Relaxed structures: amorphous SiO2/HfO2 with an oxide layer of 75% Cs and 25% Ba

Each slab has the added oxide between SiO2 below and HfO2 above. Learned potentials melted, quenched and relaxed it. DFT then relaxed only its middle, for up to 12 steps.

A slab (Ba2Cs6Hf24O101Si24), relaxed in r2SCAN:
157
Lattice="10.5 0 0 0 10.5 0 0 0 30" pbc="T T F"
O 6.418 1.572 5.153
O 6.151 4.342 5.179
O 4.098 6.416 5.154
O 1.29 6.825 5.198
O 8.534 3.008 5.326
O 9.166 7.465 5.298
O 7.341 9.453 5.46
O 0.769 2.7 5.725
Si 6.956 3.012 5.722
O 6.619 6.899 5.73
O 4.811 10.078 5.718
O 10.021 4.987 5.788
Si 5.498 5.743 5.786
Si 6.309 0.128 5.912
Si 10.364 6.546 5.928
Si 2.75 7.057 5.893
Si 7.791 7.989 6.013
Si 9.867 3.431 6.133
O 2.774 8.665 6.124
O 2.642 0.963 6.183
Si 3.431 10.082 6.547
Si 2.055 2.389 6.681
O 3.116 3.634 6.701
O 5.06 5.32 7.293
O 2.64 6.227 7.287
O 6.863 2.955 7.355
O 6.517 0.387 7.497
O 10.346 6.828 7.539
Si 3.524 4.917 7.646
O 8.091 8.083 7.62
O 9.66 3.035 7.708
O 1.585 2.335 8.239
O 3.594 10.123 8.153
Si 6.589 1.735 8.383
Si 9.029 7.041 8.46
O 8.13 5.674 8.633
Si 0.107 2.523 8.93
O 5.03 1.922 8.985
O 3.614 4.531 9.189
O 1.381 9.247 9.256
Si 2.919 9.65 9.534
O 10.099 1.086 9.57
O 7.468 1.815 9.715
O 9.513 7.938 9.761
O 0.201 3.561 10.153
Ba 6.54 7.255 10.21
O 3.604 8.315 10.27
Si 0.399 8.518 10.334
O 3.096 0.499 10.436
Si 4.362 1.517 10.415
Si 4.296 4.448 10.639
O 5.931 4.595 10.855
O 1.282 7.296 10.959
O 5.55 0.636 11.145
Si 9.777 0.626 11.105
Si 7.035 1.286 11.21
O 3.953 2.929 11.18
O 3.626 5.789 11.322
Si 2.871 7.257 11.356
O 0.06 9.714 11.414
O 8.217 0.223 11.482
O 8.64 4.176 11.648
Si 10.187 3.55 11.725
Si 7.078 4.115 12.033
O 10.101 1.887 12.062
O 6.855 2.502 12.252
O 7.691 6.922 12.264
O 0.606 4.248 12.775
O 2.918 7.786 12.846
O 6.598 4.858 13.386
O 5.394 7.294 13.4
Si 6.858 6.555 13.588
Cs 10.387 6.826 13.848
Si 4.029 7.912 14.109
Cs 3.144 4.008 14.164
O 4.01 9.384 14.621
Cs 0.875 10.447 14.686
O 7.557 6.746 14.999
O 3.532 6.762 15.167
Cs 7.631 3.985 16.417
O 0.051 8.415 16.53
Cs 3.693 0.726 16.698
Ba 8.017 8.367 16.978
O 0.89 1.599 17.057
Hf 3.979 6.694 17.141
O 4.826 4.911 17.246
O 5.353 8.073 17.403
Cs 0.644 4.511 17.54
O 2.194 6.945 18.004
Hf 0.61 8.22 18.369
O 1.678 9.932 18.715
Hf 0.276 1.05 18.779
O 9.468 2.63 18.833
O 9.59 6.899 18.765
O 9.532 9.885 18.814
O 6.753 10.163 18.933
O 4.199 2.801 19.045
Hf 5.402 4.621 19.197
O 4.269 10.128 19.215
O 6.732 3.009 19.282
O 7.074 5.662 19.326
O 4.434 6.548 19.264
Hf 5.45 8.468 19.401
Hf 5.639 1.261 19.686
O 1.747 1.438 20.237
O 1.949 4.734 20.186
Hf 8.537 6.53 20.43
O 7.127 8.135 20.385
Hf 8.438 2.814 20.491
O 1.723 8.103 20.457
Hf 8.321 9.919 20.505
Hf 2.723 9.966 20.492
Hf 2.922 3.022 20.598
Hf 2.85 6.494 20.564
O 9.59 1.124 20.977
O 7.086 1.154 20.983
O 4.416 4.635 21.02
O 9.249 4.665 20.991
O 4.202 8.312 21.038
O 4.209 1.245 21.116
O 9.502 8.29 21.092
O 3.069 2.961 22.673
O 8.319 2.961 22.676
O 3.069 6.463 22.674
O 8.319 6.462 22.676
O 3.07 9.961 22.673
O 8.319 9.959 22.675
O 0.346 2.958 22.876
O 5.598 2.96 22.871
O 0.347 6.458 22.874
O 5.598 6.459 22.87
O 0.347 9.959 22.873
O 5.597 9.961 22.87
Hf 4.486 1.211 23.158
Hf 9.736 1.206 23.16
Hf 4.486 4.711 23.157
Hf 9.735 4.707 23.162
Hf 4.485 8.21 23.156
Hf 9.735 8.208 23.161
Hf 1.822 2.958 24.261
Hf 7.071 2.959 24.261
Hf 1.822 6.457 24.261
Hf 7.072 6.459 24.261
Hf 1.823 9.957 24.26
Hf 7.07 9.959 24.26
O 3.119 1.21 24.63
O 8.368 1.208 24.633
O 3.117 4.71 24.629
O 8.367 4.711 24.634
O 3.119 8.21 24.632
O 8.368 8.21 24.635
O 0.677 1.207 24.686
O 5.926 1.211 24.683
O 0.677 4.708 24.689
O 5.926 4.711 24.684
O 0.678 8.208 24.685
O 5.927 8.21 24.682

A slab (Ba2Cs6Hf24O101Si24), relaxed in r2SCAN:
157
Lattice="10.5 0 0 0 10.5 0 0 0 30" pbc="T T F"
O 2.559 4.74 5.103
O 4.433 6.752 5.117
O 5.259 4.156 5.173
O 10.474 4.151 5.44
O 2.59 8.597 5.55
Si 4.066 5.213 5.551
O 5.133 9.379 5.613
O 5.955 1.586 5.658
O 10.284 9.016 5.828
O 7.864 3.404 5.851
Si 6.244 3.152 6.037
Si 4.122 8.143 5.956
Si 1.242 4.993 6.055
O 0.971 6.608 6.086
O 7.634 10.082 6.114
Si 6.064 0.06 6.271
Si 1.165 8.214 6.258
Si 9.262 3.897 6.515
Si 8.955 9.348 6.754
O 3.145 1.464 6.864
O 3.843 5.244 7.15
O 9.126 5.378 7.157
O 8.441 7.936 7.327
O 5.896 3.523 7.583
O 1.379 4.453 7.607
O 4.256 7.725 7.554
O 9.848 2.943 7.73
O 5.434 0.229 7.771
O 1.408 8.662 7.791
O 6.817 6.023 7.931
Si 4.164 1.24 7.962
Si 8.358 6.497 8.007
O 9.446 10.3 7.968
Si 3.867 6.323 8.344
Si 6.134 4.733 8.645
Si 0.545 3.571 8.704
O 2.511 6.774 9.208
Si 1.603 8.172 9.287
O 4.869 5.546 9.358
O 4.147 1.752 9.459
O 1.721 2.773 9.47
Si 9.824 9.922 9.537
O 8.741 6.444 9.586
O 0.021 8.412 9.75
O 6.972 3.977 9.76
O 10.393 4.474 9.856
O 0.476 0.402 10.083
Cs 5.953 8.647 10.113
O 2.47 9.221 10.16
Si 2.965 2.382 10.43
O 8.498 10.144 10.465
Si 9.522 5.52 10.712
Si 1.691 10.357 11.067
Si 7.342 3.595 11.299
O 2.496 1.192 11.393
O 7.895 2.081 11.357
O 3.64 3.499 11.36
O 8.5 4.677 11.646
O 10.444 6.383 11.705
Si 8.11 0.532 11.83
O 4.386 9.476 12.1
O 6.092 3.857 12.255
O 1.138 9.713 12.398
Cs 3.575 6.667 12.538
O 6.814 10.422 12.539
O 4.872 1.59 12.719
Si 4.639 3.172 12.699
O 9.376 0.499 12.837
O 9.501 8.412 13.133
Si 5.153 10.478 13.061
Si 10.313 6.978 13.254
Si 10.359 9.784 13.424
O 1.244 7.332 13.942
O 4.085 3.899 13.97
O 9.698 5.966 14.309
Cs 0.577 2.749 14.609
O 4.967 10.199 14.635
O 0.315 10.12 14.885
Cs 7.727 0.085 15.688
Hf 0.702 6.603 15.836
Ba 2.669 10.154 15.941
Cs 7.892 4.321 15.985
O 1.554 4.968 15.984
Ba 3.817 4.008 16.534
O 9.337 2.074 17.023
O 9.593 6.946 17.003
O 2.039 7.724 17.003
O 2.428 1.977 17.138
O 5.909 2.483 17.184
Cs 6.083 7.601 17.503
O 0.706 0.294 18.747
O 7.573 0.341 18.725
O 7.771 5.494 18.704
O 3.9 5.973 18.694
Hf 9.393 1.526 18.789
O 0.773 5.562 18.78
Hf 6.097 1.846 18.926
Hf 9.408 6.689 18.92
Hf 2.204 7.083 18.867
O 4.182 0.874 18.988
Hf 2.212 1.764 19.021
O 8.327 8.208 19.509
O 0.351 2.727 19.633
O 7.973 2.741 19.657
O 0.435 7.893 19.759
O 2.774 8.793 19.768
O 2.74 3.511 19.938
O 5.582 3.571 19.871
O 5.714 8.78 20.019
Hf 0.857 4.467 20.418
Hf 7.458 4.54 20.362
Hf 4.203 4.93 20.369
Hf 0.769 9.71 20.42
Hf 7.494 9.69 20.403
Hf 4.252 9.978 20.456
O 9.444 0.179 20.823
O 9.439 5.416 20.799
O 2.338 0.565 20.924
O 2.38 5.897 20.927
O 5.963 0.674 20.959
O 5.937 5.831 20.976
O 0.668 4.578 22.56
O 4.17 4.579 22.561
O 7.671 4.578 22.559
O 0.67 9.827 22.562
O 4.168 9.828 22.562
O 7.671 9.828 22.562
O 0.669 1.853 22.754
O 4.17 1.854 22.756
O 7.667 1.854 22.754
O 0.668 7.105 22.752
O 4.169 7.105 22.755
O 7.669 7.104 22.754
Hf 2.419 0.738 23.045
Hf 5.918 0.739 23.045
Hf 9.418 0.738 23.044
Hf 2.418 5.99 23.043
Hf 5.918 5.99 23.043
Hf 9.418 5.989 23.042
Hf 0.669 3.324 24.143
Hf 4.17 3.325 24.144
Hf 7.669 3.325 24.143
Hf 0.669 8.574 24.144
Hf 4.17 8.575 24.145
Hf 7.67 8.574 24.145
O 2.418 4.619 24.517
O 5.921 4.618 24.517
O 9.418 4.619 24.517
O 2.419 9.868 24.52
O 5.919 9.867 24.519
O 9.42 9.869 24.519
O 2.419 2.178 24.57
O 5.918 2.177 24.572
O 9.418 2.178 24.567
O 2.418 7.427 24.569
O 5.92 7.426 24.571
O 9.419 7.426 24.568

A slab (Ba2Cs6Hf24O101Si24), relaxed in r2SCAN:
157
Lattice="10.5 0 0 0 10.5 0 0 0 30" pbc="T T F"
O 8.712 0.802 5.12
O 0.924 1.578 5.235
O 3.571 0.845 5.287
O 3.072 6.178 5.276
O 9.361 3.34 5.362
O 2.744 3.464 5.376
O 6.132 10.405 5.519
O 8.337 8.736 5.562
Si 9.87 1.815 5.7
O 0.664 5.128 5.684
O 4.128 8.732 5.746
Si 2.43 1.911 5.804
O 8.807 6.131 5.772
Si 2.249 4.91 5.925
Si 7.721 10.218 5.864
Si 4.583 10.281 6.045
Si 9.651 4.77 6.106
Si 3.612 7.319 6.332
Si 8.448 7.494 6.602
O 4.711 6.505 7.211
O 9.931 1.533 7.304
O 7.008 7.413 7.296
O 2.352 7.602 7.342
O 2.51 1.845 7.432
O 2.392 4.998 7.549
O 7.852 10.403 7.476
O 4.439 0.126 7.648
O 9.295 4.494 7.679
O 9.434 7.773 7.88
O 7.606 2.42 7.972
O 6.715 4.896 8.06
Si 6.062 6.389 8.071
Si 8.604 1.15 8.157
Si 3.667 1.329 8.45
Si 7.96 3.932 8.431
Si 2.115 6.365 8.381
O 4.771 2.489 8.826
O 0.733 6.538 9.143
Si 9.87 7.362 9.347
O 8.989 0.703 9.643
O 3.191 6.643 9.554
O 5.928 6.854 9.587
O 3.068 0.471 9.688
O 8.335 3.797 10.007
O 8.965 6.274 10.107
O 2.954 4.061 10.189
O 9.912 8.686 10.243
Si 4.358 3.227 10.355
Si 9.784 10.243 10.748
O 0.803 0.249 10.775
O 0.278 4.356 10.813
Si 9.24 4.859 10.844
Si 5.852 7.569 11.038
Si 2.352 10.344 11.018
Ba 6.66 0.879 11.068
O 5.578 4.005 11.116
Si 3.008 7.142 11.07
O 2.418 8.671 11.14
O 5.819 9.136 11.062
Si 1.821 4.418 11.328
O 4.099 2.062 11.429
O 2.052 6 11.813
O 4.451 7.045 11.778
O 7.047 6.993 11.966
O 8.989 10.374 12.096
O 2.767 0.463 12.435
O 1.935 3.268 12.44
O 8.761 5.011 12.377
Si 5.762 3.621 12.8
Si 3.132 2.15 12.966
O 6.79 2.427 13.033
Si 7.594 5.968 13.09
Cs 10.45 8.128 13.421
O 4.317 3.328 13.482
O 6.339 4.997 13.5
Cs 9.981 2.217 13.808
O 8.17 6.743 14.331
Cs 5.375 8.442 14.371
O 2.578 1.804 14.455
Cs 2.474 4.269 16.028
Cs 6.784 1.204 16.068
Ba 2.626 0.584 16.598
Cs 7.213 5.349 16.576
O 10.471 2.231 16.938
O 4.725 9.481 17.01
O 4.482 2.315 17.144
O 1.043 0.039 18.7
Hf 10.039 2.452 18.742
O 0.676 4.298 18.808
O 5.936 7.351 18.82
O 8.886 0.551 18.933
O 8.669 4.115 18.863
O 5.893 4.236 18.922
O 3.406 7.421 18.918
O 0.683 7.542 18.921
O 8.707 7.552 18.93
Hf 4.652 9.088 18.882
Hf 4.569 2.541 19.031
O 3.359 4.236 18.971
O 3.745 0.549 19.093
Hf 10.016 5.863 19.394
Hf 10.11 9.276 19.361
Hf 4.729 5.826 19.48
O 6.299 2.066 20.03
O 6.321 9.534 20.031
O 0.975 2.211 20.226
Hf 2.182 0.489 20.399
Hf 1.983 4.03 20.441
Hf 7.346 4.022 20.406
Hf 7.301 7.607 20.365
Hf 7.585 0.603 20.483
Hf 2.081 7.565 20.488
O 0.888 5.82 20.828
O 6.196 5.843 20.844
O 3.394 2.384 20.893
O 8.661 2.384 20.939
O 8.67 5.792 20.896
O 3.444 9.209 20.859
O 0.892 9.288 20.872
O 8.703 9.282 20.933
O 3.397 5.834 20.986
O 2.257 0.567 22.585
O 7.51 0.561 22.583
O 2.258 4.054 22.576
O 7.513 4.073 22.575
O 2.263 7.544 22.582
O 7.515 7.572 22.574
O 4.782 0.564 22.779
O 10.036 0.563 22.79
O 4.787 4.063 22.763
O 10.035 4.066 22.777
O 4.788 7.56 22.765
O 10.043 7.566 22.774
Hf 3.666 2.315 23.065
Hf 8.923 2.316 23.068
Hf 3.667 5.81 23.059
Hf 8.923 5.818 23.061
Hf 3.674 9.309 23.063
Hf 8.923 9.313 23.073
Hf 1.008 0.561 24.173
Hf 6.254 0.565 24.164
Hf 1.007 4.062 24.164
Hf 6.251 4.068 24.156
Hf 1.006 7.557 24.166
Hf 6.256 7.563 24.156
O 2.297 2.314 24.542
O 7.543 2.322 24.53
O 2.296 5.801 24.536
O 7.543 5.822 24.526
O 2.298 9.305 24.53
O 7.546 9.314 24.539
O 5.104 2.321 24.589
O 10.356 2.316 24.598
O 5.102 5.814 24.585
O 10.353 5.816 24.594
O 5.107 9.311 24.587
O 10.358 9.308 24.603

A slab (Ba2Cs6Hf24O101Si24), relaxed in r2SCAN:
157
Lattice="10.5 0 0 0 10.5 0 0 0 30" pbc="T T F"
O 4.519 5.859 5.043
O 4.384 8.617 5.145
O 6.736 7.377 5.182
O 4.951 3.143 5.378
O 8.844 5.83 5.521
O 5.227 0.574 5.58
Si 5.155 7.275 5.566
O 8.979 3.137 5.719
O 2.621 10.382 5.832
O 0.638 4.596 5.977
Si 4.517 4.554 6.034
Si 8.043 7.101 6.117
Si 4.161 9.939 6.051
O 8.569 0.456 6.226
Si 9.541 4.578 6.236
O 9.036 8.365 6.179
O 1.422 2.11 6.287
Si 5.426 1.963 6.395
Si 8.461 1.982 6.741
O 3.075 4.313 6.728
Si 1.624 3.633 6.841
Si 1.598 0.597 6.868
O 6.899 2.22 6.96
Si 9.264 9.726 7.016
O 5.689 4.797 7.141
O 0.322 10.137 7.06
O 5.017 7.252 7.193
Cs 1.778 7.275 7.394
O 7.51 6.721 7.615
O 4.508 1.939 7.749
O 4.37 9.854 7.691
O 9.303 4.631 7.87
Si 6.006 6.187 7.913
O 9.339 2.092 8.123
O 2.257 0.732 8.346
O 1.1 3.578 8.394
Si 3.866 0.668 8.532
O 8.564 9.489 8.483
Si 10.008 3.449 8.755
O 5.76 6.024 9.45
O 10.07 7.894 9.808
Si 9.218 9.264 9.972
O 4.26 0.574 10.069
O 1.671 6.322 10.063
O 9.611 3.517 10.256
Cs 7.183 1.896 10.553
O 10.225 10.42 10.562
Si 0.899 7.489 10.736
O 1.791 8.876 10.802
O 3.714 3.027 10.913
Ba 3.834 5.474 11.046
O 7.969 9.144 10.987
Cs 8.194 5.719 11.143
Si 3.619 1.522 11.305
O 2.091 0.944 11.541
Si 1.106 10.195 11.475
O 0.249 7.271 12.229
O 4.561 1.236 12.595
Si 7.507 9.014 12.562
O 6.466 7.796 12.694
O 0.658 9.762 12.995
O 6.797 10.398 13.003
O 4.256 6.494 13.311
Si 10.422 8.352 13.416
O 8.829 8.675 13.434
O 4.416 9.27 13.361
Si 5.249 0.167 13.622
Si 5.083 7.779 13.652
O 0.428 7.778 14.804
O 5.313 0.739 15.086
O 5.586 7.978 15.172
Cs 4.979 3.894 15.392
Cs 2.659 9.924 16.115
O 9.734 5.876 16.292
Si 0.388 7.011 16.276
O 1.845 6.275 16.442
O 6.484 6.014 16.639
Si 5.77 7.444 16.701
Ba 6.976 0.669 17.19
O 4.169 7.241 17.196
O 7.549 3.526 17.285
O 0.271 8.18 17.349
O 6.718 8.519 17.419
Hf 8.188 5.394 17.484
Cs 0.393 3.011 17.61
Si 2.962 6.179 17.641
O 3.301 4.626 17.887
O 2.341 6.863 19.009
O 8.551 6.878 18.985
O 8.636 1.647 19.092
O 2.493 1.971 19.084
O 5.609 1.954 19.131
O 8.977 4.464 19.138
O 2.152 9.555 19.077
O 9.023 9.514 19.205
O 5.474 9.791 19.237
O 5.741 4.476 19.264
Hf 0.323 8.622 19.361
Hf 4.007 3.265 19.452
O 5.492 7.251 19.459
Hf 7.39 3.235 19.558
Hf 7.224 8.491 19.559
Hf 3.859 8.634 19.734
Hf 9.091 0.643 20.742
Hf 2.013 0.86 20.72
Hf 9.103 5.795 20.726
Hf 5.569 0.685 20.81
O 0.421 4.84 20.781
O 3.693 4.799 20.76
Hf 5.643 5.819 20.808
O 0.385 10.077 20.767
Hf 2.01 5.895 20.878
O 0.302 7.367 20.972
O 7.29 10.025 20.971
O 7.404 4.727 21.094
O 3.762 10.116 21.076
O 0.321 1.968 21.243
O 3.918 2.163 21.229
O 7.35 7.285 21.234
O 7.265 2.058 21.262
O 3.683 7.366 21.28
O 2.068 0.939 22.903
O 5.56 0.937 22.905
O 9.055 0.936 22.905
O 2.064 6.195 22.878
O 5.557 6.19 22.883
O 9.056 6.192 22.879
O 2.064 3.465 23.088
O 5.56 3.463 23.099
O 9.06 3.462 23.094
O 2.066 8.722 23.077
O 5.569 8.72 23.08
O 9.064 8.72 23.078
Hf 3.811 2.347 23.391
Hf 7.309 2.349 23.392
Hf 0.312 2.351 23.386
Hf 0.315 7.605 23.357
Hf 3.816 7.603 23.358
Hf 7.314 7.602 23.361
Hf 2.063 4.943 24.467
Hf 5.56 4.943 24.474
Hf 9.061 4.943 24.47
Hf 2.067 10.181 24.481
Hf 5.567 10.181 24.484
Hf 9.065 10.181 24.483
O 0.311 6.235 24.829
O 3.809 6.235 24.836
O 7.309 6.236 24.837
O 0.314 0.976 24.856
O 3.813 0.975 24.865
O 7.309 0.977 24.866
O 0.314 3.795 24.904
O 3.808 3.793 24.911
O 7.312 3.796 24.909
O 0.316 9.033 24.895
O 3.818 9.031 24.895
O 7.318 9.032 24.9

A slab (Ba2Cs6Hf24O101Si24), relaxed in r2SCAN:
157
Lattice="10.5 0 0 0 10.5 0 0 0 30" pbc="T T F"
O 7.79 6.24 5.17
O 4.939 6.402 5.222
O 10.41 6.859 5.16
O 6.233 4.165 5.395
O 9.533 4.225 5.5
O 2.525 7.428 5.545
O 0.733 9.463 5.531
O 2.498 0.951 5.71
Si 6.339 5.727 5.725
O 10.414 1.648 5.816
O 7.831 2.153 5.792
Si 9.263 5.832 5.753
Si 0.988 7.881 5.88
O 5.089 1.95 5.954
Si 1.001 0.464 6.158
Si 9.294 2.764 6.226
Si 6.422 2.822 6.262
Si 3.802 6.824 6.337
Si 3.625 1.691 6.622
O 2.949 3.075 7.108
O 6.349 5.993 7.332
O 4.55 7.909 7.302
O 3.467 5.588 7.37
O 9.305 6.053 7.377
O 0.857 7.606 7.483
O 1.061 4.887 7.719
O 0.977 0.293 7.764
O 9.174 3.035 7.849
O 6.599 3.22 7.849
O 7.126 8.416 7.807
O 3.947 0.714 7.855
Si 2.572 4.368 7.982
Si 5.906 7.375 8.037
Si 0.24 6.236 8.113
O 9.079 9.995 8.495
O 6.504 0.295 8.6
Si 7.905 3.385 8.827
Si 7.565 9.588 8.826
Si 4.967 0.524 9.052
Si 0.058 10.453 9.096
O 2.814 4.065 9.551
O 8.083 4.83 9.621
O 5.665 7.126 9.62
O 0.275 6.353 9.696
O 0.846 9.19 9.816
O 4.495 9.716 9.888
O 4.817 1.797 10.028
O 7.689 2.354 10.04
O 10.313 1.014 10.248
O 7.437 8.973 10.352
Si 6.447 7.784 10.865
Si 2.338 3.706 11.076
O 1.186 2.647 11.196
Si 8.161 5.238 11.201
Si 0.518 6.116 11.262
Si 1.184 9.021 11.383
Si 4.195 9.478 11.455
Si 4.697 1.884 11.636
O 1.809 5.191 11.644
O 7.314 6.6 11.561
Si 7.656 2.435 11.658
O 2.78 8.772 11.675
O 9.653 5.439 11.784
O 3.698 3.158 11.895
O 5.4 8.452 11.939
Si 0.17 1.464 11.978
O 0.592 7.587 11.95
O 7.578 4.023 12.079
O 4.152 0.432 12.201
O 8.903 1.631 12.212
O 6.205 1.935 12.231
O 0.622 10.247 12.237
O 0.505 1.882 13.496
Cs 8.48 9.465 13.507
Cs 5.159 5.295 13.772
Cs 1.729 6.668 14.743
Cs 2.293 0.373 15.01
O 5.407 3.113 15.5
O 4.242 7.21 15.74
Cs 9.472 2.318 16.041
O 8.359 8.128 15.975
Ba 5.703 8.971 16.575
Cs 7.238 5.522 17.023
Hf 5.392 2.317 17.182
O 0.081 10.063 17.185
O 3.896 1.034 17.402
O 6.993 1.152 17.425
O 0.54 6.725 17.353
Hf 9.643 8.249 17.366
Ba 3.723 6.045 17.958
O 5.311 3.837 18.495
O 5.665 7.557 18.539
O 9.146 4.213 18.749
O 8.938 6.972 18.822
O 1.773 4.51 18.866
O 8.821 9.461 18.926
Hf 0.053 5.622 19.038
O 2.035 9.483 18.97
Hf 0.226 0.153 19.143
O 5.429 10.129 19.191
Hf 3.5 0.441 19.328
Hf 7.359 0.453 19.33
O 1.599 1.59 19.471
O 9.247 1.494 19.561
O 3.915 2.118 20.314
O 6.898 2.104 20.294
O 3.627 7.261 20.302
Hf 2.095 3.355 20.439
Hf 5.442 8.283 20.355
Hf 8.751 3.281 20.453
Hf 5.426 3.538 20.501
O 0.381 7.051 20.472
Hf 8.737 8.106 20.574
Hf 2.005 8.291 20.624
O 7.073 7.216 20.849
O 0.15 4.198 20.925
O 0.19 9.688 20.932
O 3.686 4.536 20.989
O 7.193 4.486 20.99
O 7.301 9.728 20.981
O 3.607 9.754 21.03
O 1.934 3.286 22.638
O 5.432 3.285 22.638
O 8.933 3.285 22.639
O 1.931 8.535 22.639
O 5.433 8.535 22.641
O 8.933 8.535 22.641
O 1.934 0.56 22.834
O 5.435 0.56 22.833
O 8.933 0.559 22.838
O 1.936 5.811 22.831
O 5.433 5.81 22.834
O 8.934 5.809 22.837
Hf 0.185 4.697 23.122
Hf 3.684 4.696 23.123
Hf 7.182 4.697 23.123
Hf 0.184 9.946 23.125
Hf 3.683 9.947 23.123
Hf 7.183 9.946 23.127
Hf 1.935 2.033 24.221
Hf 5.434 2.031 24.221
Hf 8.933 2.031 24.223
Hf 1.935 7.28 24.221
Hf 5.433 7.281 24.223
Hf 8.934 7.281 24.224
O 0.184 0.884 24.648
O 3.685 0.884 24.648
O 0.184 3.323 24.592
O 3.683 3.324 24.594
O 7.179 3.323 24.593
O 0.187 6.131 24.647
O 3.684 6.133 24.65
O 7.182 6.134 24.647
O 0.184 8.571 24.596
O 3.68 8.574 24.593
O 7.183 8.573 24.599
O 7.183 0.884 24.652

A slab (Ba2Cs6Hf24O101Si24), relaxed in r2SCAN:
157
Lattice="10.5 0 0 0 10.5 0 0 0 30" pbc="T T F"
O 7.074 5.351 5.114
O 8.519 3.264 5.185
O 4.987 6.878 5.274
O 9.658 9.838 5.306
O 0.181 1.954 5.454
O 0.359 4.674 5.466
O 2.232 6.563 5.544
O 10.15 7.222 5.477
O 5.812 2.971 5.553
O 3.707 4.437 5.589
O 7.643 7.976 5.555
Si 7.146 3.866 5.783
Si 6.57 6.749 5.765
Si 9.993 3.36 5.877
Si 3.713 6.039 5.937
Si 0.732 6.16 6.046
Si 9.18 8.419 5.982
Si 0.029 0.477 6.105
O 3.584 1.677 6.197
Si 4.358 3.107 6.286
O 1.559 10.446 6.314
Si 2.772 0.63 7.156
O 7.267 3.893 7.407
O 6.54 6.491 7.353
O 9.779 0.637 7.55
O 9.819 3.483 7.488
O 3.912 6.239 7.541
O 9.44 8.628 7.601
O 0.684 6.24 7.676
O 3.672 9.899 7.757
O 4.418 3.445 7.856
O 2.139 1.494 8.384
Si 8.556 4.02 8.362
Si 5.299 6.483 8.365
Si 9.726 9.904 8.626
O 8.817 5.601 8.685
O 5.166 7.978 9.004
Si 10.36 6.068 9.065
Si 4.003 9.086 9.11
Si 4.362 3.917 9.379
O 5.346 5.253 9.467
O 0.591 10.183 9.479
O 8.483 9.968 9.637
Si 1.286 1.147 9.732
O 8.366 3.178 9.711
O 2.639 8.519 9.654
O 2.873 4.244 9.79
O 0.145 7.481 9.853
O 0.43 4.91 10.037
O 4.648 10.243 10.163
O 0.202 2.162 10.302
O 4.79 2.575 10.276
Si 1.562 7.809 10.644
O 2.514 1.115 10.82
Si 4.109 1.242 10.86
Si 1.829 4.827 10.935
Si 9.273 2.688 11.002
O 2.264 6.421 11.034
Si 8.329 10.25 11.239
O 8.574 1.306 11.555
O 6.83 9.838 11.651
O 1.333 8.773 11.9
Si 5.258 9.736 11.86
O 9.285 9.298 12.106
O 9.337 3.675 12.224
O 4.688 0.752 12.297
O 1.942 4.103 12.311
O 4.695 8.387 12.313
Si 0.022 8.554 12.907
Ba 8.133 5.801 12.993
O 10.242 6.999 13.007
Cs 1.374 1.507 13.456
Cs 3.021 6.588 13.861
O 0.275 9.4 14.243
O 2.74 9.158 15.2
Cs 0.32 4.52 15.328
O 8.362 6.114 15.581
Si 1.236 8.902 15.609
O 0.7 7.362 15.771
Cs 8.903 0.951 15.983
Cs 5.627 7.519 16.035
Cs 4.027 1.322 16.379
Hf 9.356 7.413 16.743
O 7.968 8.87 16.702
O 0.541 9.736 16.776
Ba 7.607 4.337 17.954
O 9.848 3.04 18.147
O 5.449 2.971 18.235
O 9.796 5.889 18.166
O 2.402 3.089 18.418
O 5.498 5.721 18.403
O 5.881 0.315 18.484
O 2.393 5.575 18.538
O 2.495 8.371 18.529
O 9.348 0.327 18.601
O 2.521 0.351 18.601
O 9.485 8.337 18.599
O 5.829 8.359 18.571
Hf 7.632 9.522 18.84
Hf 0.737 4.262 18.918
Hf 0.744 9.587 18.894
Hf 4.084 4.302 18.961
Hf 4.159 9.487 19.097
O 7.66 2.767 19.922
Hf 5.922 1.751 19.979
Hf 9.387 1.762 20
Hf 5.925 6.873 20.048
Hf 2.413 1.73 20.09
Hf 9.401 6.898 20.093
Hf 2.4 6.966 20.061
O 0.698 8.095 20.314
O 7.662 8.1 20.253
O 0.668 2.885 20.368
O 4.138 2.866 20.398
O 7.697 5.633 20.379
O 7.6 0.311 20.494
O 0.692 0.36 20.482
O 0.592 5.557 20.505
O 4.153 8.063 20.458
O 4.181 0.344 20.553
O 4.139 5.561 20.56
O 2.401 1.478 22.18
O 5.907 1.475 22.18
O 9.404 1.478 22.183
O 2.401 6.729 22.182
O 5.906 6.725 22.177
O 9.407 6.726 22.177
O 2.405 4.199 22.376
O 5.905 4.198 22.37
O 9.405 4.198 22.379
O 5.906 9.447 22.373
O 9.404 9.449 22.374
O 2.404 9.451 22.379
Hf 0.653 0.065 22.666
Hf 4.155 0.063 22.662
Hf 7.655 0.065 22.664
Hf 0.655 5.315 22.665
Hf 4.155 5.314 22.661
Hf 7.655 5.313 22.66
Hf 2.405 2.727 23.765
Hf 5.904 2.727 23.763
Hf 9.404 2.727 23.769
Hf 2.404 7.977 23.767
Hf 5.905 7.976 23.763
Hf 9.404 7.976 23.763
O 0.654 1.432 24.14
O 4.154 1.431 24.134
O 7.655 1.432 24.139
O 0.652 6.682 24.14
O 4.157 6.68 24.135
O 7.656 6.681 24.133
O 0.655 3.875 24.193
O 4.156 3.873 24.188
O 7.651 3.875 24.19
O 0.652 9.125 24.191
O 4.155 9.122 24.189
O 7.653 9.123 24.19
